Relaxed crystal structures

GeSi3C4 (Pmn21), relaxed in r2SCAN:
{"group": "Pmn2_1", "cell": {"a": 6.221, "b": 5.387, "c": 5.114}, "sites": [["Si", "4b", 0.2498, 0.1652, 0], ["Ge", "2a", 0, 0.3343, 0.4992], ["Si", "2a", 0, 0.6707, 0.0001], ["C", "2a", 0, 0.3362, 0.1104], ["C", "2a", 0, 0.679, 0.6293], ["C", "4b", 0.2421, 0.8382, 0.1293]]}

Be2GeSiN4 (Pmn21), relaxed in r2SCAN:
{"group": "Pmn2_1", "cell": {"a": 5.841, "b": 5.031, "c": 4.753}, "sites": [["Be", "4b", 0.2501, 0.1655, 0], ["Ge", "2a", 0, 0.3308, 0.4994], ["Si", "2a", 0, 0.6757, -0.0009], ["N", "2a", 0, 0.3418, 0.1071], ["N", "2a", 0, 0.679, 0.631], ["N", "4b", 0.2399, 0.8403, 0.1278]]}

BeGa2GeN4 (Pmn21), relaxed in r2SCAN:
{"group": "Pmn2_1", "cell": {"a": 6.141, "b": 5.338, "c": 5.012}, "sites": [["Ga", "4b", 0.25, 0.1702, 0], ["Ge", "2a", 0, 0.3406, 0.4992], ["Be", "2a", 0, 0.6631, -0.0019], ["N", "2a", 0, 0.3531, 0.1268], ["N", "2a", 0, 0.6591, 0.6446], ["N", "4b", 0.244, 0.821, 0.1109]]}

Ga3GeCN3 (Pmn21), relaxed in r2SCAN:
{"group": "Pmn2_1", "cell": {"a": 6.399, "b": 5.519, "c": 5.23}, "sites": [["Ga", "4b", 0.2478, 0.1692, 0], ["Ge", "2a", 0, 0.3345, 0.4963], ["Ga", "2a", 0, 0.6624, -0.0002], ["C", "2a", 0, 0.3312, 0.1328], ["N", "2a", 0, 0.6604, 0.6202], ["N", "4b", 0.2587, 0.8309, 0.1204]]}

MgGa2GeN4 (Pc), relaxed in r2SCAN:
{"group": "Pn", "cell": {"a": 6.383, "b": 5.576, "c": 5.184, "beta": 90.04}, "sites": [["Ga", "2a", 0.25, 0.1731, 0], ["Mg", "2a", 0.7487, 0.1652, 0.005], ["Ge", "2a", -0.001, 0.335, 0.4985], ["Ga", "2a", 0, 0.6601, -0.0004], ["N", "2a", 0.0096, 0.3375, 0.1395], ["N", "2a", 0.9894, 0.6473, 0.6238], ["N", "2a", 0.2572, 0.8353, 0.1007], ["N", "2a", 0.7419, 0.812, 0.1237]]}
